Relaxed structures from a DFT study of SiCl2 adsorbed on Co/Si-terminated CoSi(100)

They can include metastable forms and reference structures, such as a clean host or a free molecule. Learned potentials proposed many of the starting structures, and made any amorphous part.

A slab (Cl2Co48Si49), relaxed in rev-vdW-DF2 with the first 48 atoms held:
99
Lattice="12.4992 0 0 -3.1248 9.3744 0 0 0 25" pbc="T T F"
Co 0 2.219 6
Co 6.25 2.219 6
Co 3.125 5.344 6
Co 9.374 5.344 6
Co 0 8.469 6
Co 6.25 8.469 6
Si 0.983 0 6.055
Si 7.232 0 6.055
Si 4.107 3.125 6.055
Si 10.357 3.125 6.055
Si 0.983 6.25 6.055
Si 7.232 6.25 6.055
Si 4.687 0.58 6.874
Si 10.937 0.58 6.874
Co 2.468 1.562 6.929
Co 8.718 1.562 6.929
Si 1.562 3.704 6.874
Si 7.812 3.704 6.874
Co -0.657 4.687 6.929
Co 5.593 4.687 6.929
Si -1.562 6.829 6.874
Si 4.687 6.829 6.874
Co 2.468 7.812 6.929
Co 8.718 7.812 6.929
Co 4.687 2.468 8.21
Co 10.937 2.468 8.21
Co 1.562 5.593 8.21
Co 7.812 5.593 8.21
Co -1.562 8.718 8.21
Co 4.687 8.718 8.21
Si 0.58 1.562 8.264
Si 6.829 1.562 8.264
Si 3.704 4.687 8.264
Si 9.954 4.687 8.264
Si 0.58 7.812 8.264
Si 6.829 7.812 8.264
Co 5.344 0 9.139
Co 11.594 0 9.139
Si 3.125 0.983 9.084
Si 9.374 0.983 9.084
Co 2.219 3.125 9.139
Co 8.469 3.125 9.139
Si 0 4.107 9.084
Si 6.25 4.107 9.084
Co -0.906 6.25 9.139
Co 5.344 6.25 9.139
Si 3.125 7.232 9.084
Si 9.374 7.232 9.084
Co 0.011 2.215 10.422
Co 6.266 2.216 10.43
Co 3.132 5.34 10.421
Co 9.381 5.338 10.43
Co 0.012 8.458 10.426
Co 6.26 8.48 10.432
Si 7.236 0.005 10.498
Si 4.103 3.118 10.482
Si 10.361 3.126 10.492
Si 0.988 6.245 10.498
Si 7.232 6.257 10.485
Si -2.143 9.371 10.491
Si 4.697 0.543 11.302
Si 10.946 0.587 11.302
Co 2.479 1.528 11.309
Si 1.57 3.692 11.301
Si 7.826 3.708 11.31
Co -0.628 4.658 11.304
Co 5.6 4.678 11.295
Si -1.553 6.815 11.299
Si 4.702 6.816 11.313
Co 2.499 7.771 11.329
Co 8.727 7.786 11.314
Co 8.723 1.575 11.351
Co 4.701 2.444 12.588
Co 10.984 2.495 12.618
Co 1.624 5.61 12.625
Co -1.515 8.734 12.606
Co 4.716 8.728 12.619
Co 7.887 5.624 12.658
Si 6.86 1.508 12.847
Si 10.002 4.648 12.818
Si 0.608 7.783 12.844
Si 6.828 7.856 12.791
Si 0.61 1.544 12.857
Si 3.734 4.676 12.853
Co 2.219 3.068 13.393
Si 6.224 3.96 13.358
Co -0.912 6.189 13.403
Co 2.216 9.294 13.422
Co 8.449 9.333 13.399
Si 3.207 0.922 13.472
Si 9.458 0.976 13.5
Co 8.397 3.108 13.522
Si 0.102 4.067 13.473
Co 5.436 6.13 13.483
Si 3.26 7.17 13.512
Si 9.486 7.19 13.457
Si 7.203 5.802 14.852
Cl 8.215 3.975 15.732
Cl 7.795 7.157 16.355

A slab (Cl2Co48Si49), relaxed in rev-vdW-DF2 with the first 48 atoms held:
99
Lattice="12.4992 0 0 -3.1248 9.3744 0 0 0 25" pbc="T T F"
Co 0 2.219 6
Co 6.25 2.219 6
Co 3.125 5.344 6
Co 9.374 5.344 6
Co 0 8.469 6
Co 6.25 8.469 6
Si 0.983 0 6.055
Si 7.232 0 6.055
Si 4.107 3.125 6.055
Si 10.357 3.125 6.055
Si 0.983 6.25 6.055
Si 7.232 6.25 6.055
Si 4.687 0.58 6.874
Si 10.937 0.58 6.874
Co 2.468 1.562 6.929
Co 8.718 1.562 6.929
Si 1.562 3.704 6.874
Si 7.812 3.704 6.874
Co -0.657 4.687 6.929
Co 5.593 4.687 6.929
Si -1.562 6.829 6.874
Si 4.687 6.829 6.874
Co 2.468 7.812 6.929
Co 8.718 7.812 6.929
Co 4.687 2.468 8.21
Co 10.937 2.468 8.21
Co 1.562 5.593 8.21
Co 7.812 5.593 8.21
Co -1.562 8.718 8.21
Co 4.687 8.718 8.21
Si 0.58 1.562 8.264
Si 6.829 1.562 8.264
Si 3.704 4.687 8.264
Si 9.954 4.687 8.264
Si 0.58 7.812 8.264
Si 6.829 7.812 8.264
Co 5.344 0 9.139
Co 11.594 0 9.139
Si 3.125 0.983 9.084
Si 9.374 0.983 9.084
Co 2.219 3.125 9.139
Co 8.469 3.125 9.139
Si 0 4.107 9.084
Si 6.25 4.107 9.084
Co -0.906 6.25 9.139
Co 5.344 6.25 9.139
Si 3.125 7.232 9.084
Si 9.374 7.232 9.084
Co 0.018 2.211 10.42
Co 6.262 2.216 10.426
Co 3.14 5.346 10.429
Co 9.387 5.346 10.422
Co 0.008 8.463 10.426
Co 6.266 8.477 10.429
Si 7.234 0.008 10.495
Si 4.103 3.122 10.489
Si 10.368 3.123 10.483
Si 0.987 6.249 10.494
Si 7.235 6.266 10.469
Si -2.145 9.363 10.502
Si 4.694 0.556 11.303
Si 10.954 0.58 11.302
Co 2.481 1.529 11.313
Co 8.728 1.564 11.335
Si 1.578 3.693 11.302
Si 7.827 3.674 11.291
Co -0.617 4.659 11.291
Co 5.586 4.683 11.308
Si -1.563 6.818 11.316
Si 4.704 6.821 11.326
Co 2.49 7.782 11.31
Co 8.747 7.771 11.367
Co 4.715 2.459 12.599
Co 10.994 2.503 12.6
Co 7.838 5.531 12.572
Co 1.627 5.618 12.619
Co -1.508 8.738 12.625
Co 4.728 8.747 12.61
Si 10.008 4.678 12.761
Si 0.611 7.793 12.841
Si 6.847 7.842 12.755
Si 6.878 1.529 12.888
Si 0.612 1.551 12.858
Si 3.747 4.683 12.872
Co 2.224 3.077 13.399
Si 6.268 3.983 13.372
Co -0.9 6.19 13.402
Co 2.217 9.314 13.413
Co 8.437 9.365 13.409
Si 3.214 0.93 13.476
Si 9.462 0.979 13.486
Co 8.452 3.102 13.507
Si 0.106 4.073 13.465
Co 5.403 6.172 13.5
Si 3.233 7.202 13.469
Si 9.528 7.285 13.673
Si 7.979 5.832 14.745
Cl 8.65 4.068 15.827
Cl 6.204 6.392 15.852

A slab (Cl2Co48Si49), relaxed in rev-vdW-DF2 with the first 48 atoms held:
99
Lattice="12.4992 0 0 -3.1248 9.3744 0 0 0 25" pbc="T T F"
Co 0 2.219 6
Co 6.25 2.219 6
Co 3.125 5.344 6
Co 9.374 5.344 6
Co 0 8.469 6
Co 6.25 8.469 6
Si 0.983 0 6.055
Si 7.232 0 6.055
Si 4.107 3.125 6.055
Si 10.357 3.125 6.055
Si 0.983 6.25 6.055
Si 7.232 6.25 6.055
Si 4.687 0.58 6.874
Si 10.937 0.58 6.874
Co 2.468 1.562 6.929
Co 8.718 1.562 6.929
Si 1.562 3.704 6.874
Si 7.812 3.704 6.874
Co -0.657 4.687 6.929
Co 5.593 4.687 6.929
Si -1.562 6.829 6.874
Si 4.687 6.829 6.874
Co 2.468 7.812 6.929
Co 8.718 7.812 6.929
Co 4.687 2.468 8.21
Co 10.937 2.468 8.21
Co 1.562 5.593 8.21
Co 7.812 5.593 8.21
Co -1.562 8.718 8.21
Co 4.687 8.718 8.21
Si 0.58 1.562 8.264
Si 6.829 1.562 8.264
Si 3.704 4.687 8.264
Si 9.954 4.687 8.264
Si 0.58 7.812 8.264
Si 6.829 7.812 8.264
Co 5.344 0 9.139
Co 11.594 0 9.139
Si 3.125 0.983 9.084
Si 9.374 0.983 9.084
Co 2.219 3.125 9.139
Co 8.469 3.125 9.139
Si 0 4.107 9.084
Si 6.25 4.107 9.084
Co -0.906 6.25 9.139
Co 5.344 6.25 9.139
Si 3.125 7.232 9.084
Si 9.374 7.232 9.084
Co 0.01 2.213 10.422
Co 6.257 2.221 10.438
Co 3.141 5.344 10.42
Co 9.381 5.336 10.425
Co 0.016 8.464 10.43
Co 6.262 8.466 10.435
Si 7.236 0.012 10.479
Si 4.111 3.128 10.501
Si 10.353 3.125 10.491
Si 0.98 6.244 10.484
Si 7.236 6.243 10.491
Si -2.135 9.373 10.49
Si 4.709 0.56 11.338
Si 10.948 0.576 11.298
Co 2.495 1.525 11.312
Co 8.732 1.54 11.312
Si 1.57 3.673 11.298
Si 7.8 3.699 11.317
Co -0.646 4.656 11.311
Co 5.589 4.698 11.346
Si -1.555 6.814 11.302
Si 4.71 6.84 11.287
Co 2.488 7.805 11.301
Co 8.754 7.783 11.298
Co 4.731 2.479 12.629
Co 10.982 2.494 12.608
Co 1.577 5.567 12.588
Co 7.835 5.609 12.624
Co -1.508 8.739 12.612
Co 4.772 8.749 12.655
Si 0.611 1.546 12.845
Si 6.841 1.557 12.82
Si 9.968 4.666 12.838
Si 0.593 7.787 12.831
Si 6.916 7.777 12.791
Si 3.758 4.629 12.882
Si 3.122 7.053 13.337
Co 2.219 3.052 13.406
Co 8.433 3.08 13.421
Co -0.92 6.188 13.405
Co 8.47 9.324 13.391
Si 3.234 0.932 13.476
Si 9.478 0.968 13.469
Si 0.086 4.045 13.476
Si 6.308 4.117 13.544
Co 5.285 6.292 13.501
Si 9.47 7.196 13.476
Co 2.267 9.217 13.504
Si 4.951 8.079 14.843
Cl 3.115 8.981 15.743
Cl 6.28 8.548 16.398

A slab (Cl2Co48Si49), relaxed in rev-vdW-DF2 with the first 48 atoms held:
99
Lattice="12.4992 0 0 -3.1248 9.3744 0 0 0 25" pbc="T T F"
Co 0 2.219 6
Co 6.25 2.219 6
Co 3.125 5.344 6
Co 9.374 5.344 6
Co 0 8.469 6
Co 6.25 8.469 6
Si 0.983 0 6.055
Si 7.232 0 6.055
Si 4.107 3.125 6.055
Si 10.357 3.125 6.055
Si 0.983 6.25 6.055
Si 7.232 6.25 6.055
Si 4.687 0.58 6.874
Si 10.937 0.58 6.874
Co 2.468 1.562 6.929
Co 8.718 1.562 6.929
Si 1.562 3.704 6.874
Si 7.812 3.704 6.874
Co -0.657 4.687 6.929
Co 5.593 4.687 6.929
Si -1.562 6.829 6.874
Si 4.687 6.829 6.874
Co 2.468 7.812 6.929
Co 8.718 7.812 6.929
Co 4.687 2.468 8.21
Co 10.937 2.468 8.21
Co 1.562 5.593 8.21
Co 7.812 5.593 8.21
Co -1.562 8.718 8.21
Co 4.687 8.718 8.21
Si 0.58 1.562 8.264
Si 6.829 1.562 8.264
Si 3.704 4.687 8.264
Si 9.954 4.687 8.264
Si 0.58 7.812 8.264
Si 6.829 7.812 8.264
Co 5.344 0 9.139
Co 11.594 0 9.139
Si 3.125 0.983 9.084
Si 9.374 0.983 9.084
Co 2.219 3.125 9.139
Co 8.469 3.125 9.139
Si 0 4.107 9.084
Si 6.25 4.107 9.084
Co -0.906 6.25 9.139
Co 5.344 6.25 9.139
Si 3.125 7.232 9.084
Si 9.374 7.232 9.084
Co 0.002 2.211 10.405
Co 6.26 2.212 10.425
Co 3.141 5.338 10.426
Co 9.382 5.353 10.428
Co 0.029 8.472 10.419
Co 6.265 8.469 10.428
Si 4.106 3.122 10.507
Si 10.35 3.13 10.478
Si 0.991 6.246 10.487
Si 7.23 6.258 10.507
Si -2.129 9.367 10.472
Si 4.112 9.369 10.498
Si 4.711 0.563 11.308
Si 10.936 0.568 11.325
Co 2.497 1.543 11.34
Co 8.73 1.537 11.317
Si 1.567 3.703 11.285
Si 7.809 3.695 11.307
Co -0.647 4.669 11.291
Co 5.602 4.656 11.323
Si -1.552 6.813 11.301
Si 4.703 6.813 11.309
Co 2.499 7.776 11.312
Co 8.724 7.815 11.348
Co 4.704 2.463 12.627
Co 10.967 2.513 12.585
Co 1.597 5.589 12.605
Co 7.849 5.613 12.619
Co -1.498 8.713 12.567
Co 4.758 8.735 12.619
Si 0.571 1.538 12.659
Si 9.971 4.677 12.837
Si 0.621 7.769 12.831
Si 6.849 1.544 12.853
Si 3.716 4.636 12.907
Si 6.888 7.81 12.91
Co 8.456 3.073 13.417
Co -0.909 6.189 13.417
Co 5.341 6.194 13.407
Co 2.242 9.288 13.405
Si 3.247 0.852 13.538
Si 9.482 0.964 13.478
Co 2.128 3.002 13.48
Si 0.055 4.067 13.456
Si 6.33 4.057 13.479
Si 3.237 7.171 13.467
Si 9.481 7.193 13.483
Co 8.529 9.347 13.519
Si 1.786 1.889 15.298
Cl 0.013 0.64 15.692
Cl 2.488 2.091 17.238

A slab (Cl2Co48Si49), relaxed in rev-vdW-DF2 with the first 48 atoms held:
99
Lattice="12.4992 0 0 -3.1248 9.3744 0 0 0 25" pbc="T T F"
Co 0 2.219 6
Co 6.25 2.219 6
Co 3.125 5.344 6
Co 9.374 5.344 6
Co 0 8.469 6
Co 6.25 8.469 6
Si 0.983 0 6.055
Si 7.232 0 6.055
Si 4.107 3.125 6.055
Si 10.357 3.125 6.055
Si 0.983 6.25 6.055
Si 7.232 6.25 6.055
Si 4.687 0.58 6.874
Si 10.937 0.58 6.874
Co 2.468 1.562 6.929
Co 8.718 1.562 6.929
Si 1.562 3.704 6.874
Si 7.812 3.704 6.874
Co -0.657 4.687 6.929
Co 5.593 4.687 6.929
Si -1.562 6.829 6.874
Si 4.687 6.829 6.874
Co 2.468 7.812 6.929
Co 8.718 7.812 6.929
Co 4.687 2.468 8.21
Co 10.937 2.468 8.21
Co 1.562 5.593 8.21
Co 7.812 5.593 8.21
Co -1.562 8.718 8.21
Co 4.687 8.718 8.21
Si 0.58 1.562 8.264
Si 6.829 1.562 8.264
Si 3.704 4.687 8.264
Si 9.954 4.687 8.264
Si 0.58 7.812 8.264
Si 6.829 7.812 8.264
Co 5.344 0 9.139
Co 11.594 0 9.139
Si 3.125 0.983 9.084
Si 9.374 0.983 9.084
Co 2.219 3.125 9.139
Co 8.469 3.125 9.139
Si 0 4.107 9.084
Si 6.25 4.107 9.084
Co -0.906 6.25 9.139
Co 5.344 6.25 9.139
Si 3.125 7.232 9.084
Si 9.374 7.232 9.084
Co 0.013 2.234 10.433
Co 6.259 2.208 10.429
Co 3.128 5.337 10.44
Co 9.382 5.335 10.42
Co 0.004 8.466 10.409
Co 6.265 8.461 10.426
Si 0.977 0.011 10.477
Si 4.11 3.119 10.495
Si 10.354 3.129 10.499
Si 0.987 6.236 10.498
Si 7.239 6.241 10.501
Si 4.109 9.372 10.489
Si 4.708 0.575 11.319
Si 10.942 0.559 11.305
Co 8.725 1.525 11.318
Co 2.477 1.554 11.292
Si 1.571 3.714 11.322
Si 7.822 3.683 11.304
Co 5.62 4.646 11.309
Co -0.637 4.683 11.342
Si -1.57 6.817 11.298
Si 4.718 6.812 11.285
Co 2.489 7.789 11.321
Co 8.741 7.779 11.322
Co 4.721 2.476 12.627
Co 10.962 2.468 12.604
Co 7.883 5.601 12.623
Si 0.54 7.86 12.65
Co 4.739 8.728 12.608
Co -1.545 8.755 12.588
Co 1.638 5.654 12.727
Si 0.606 1.547 12.843
Si 3.762 4.638 12.848
Si 6.828 1.492 12.881
Si 9.999 4.671 12.89
Si 6.873 7.788 12.857
Si 3.162 0.977 13.446
Co 2.175 3.105 13.437
Co 8.458 3.052 13.397
Co 5.372 6.176 13.383
Si 3.294 7.138 13.424
Co 8.468 9.311 13.417
Si 9.466 0.927 13.473
Si 0.032 4.016 13.477
Si 6.358 4.046 13.467
Co -0.845 6.208 13.47
Si 9.5 7.195 13.506
Co 2.151 9.236 13.5
Si 0.869 6.218 14.874
Cl 1.671 8.258 15.636
Cl 1.498 5.105 16.532
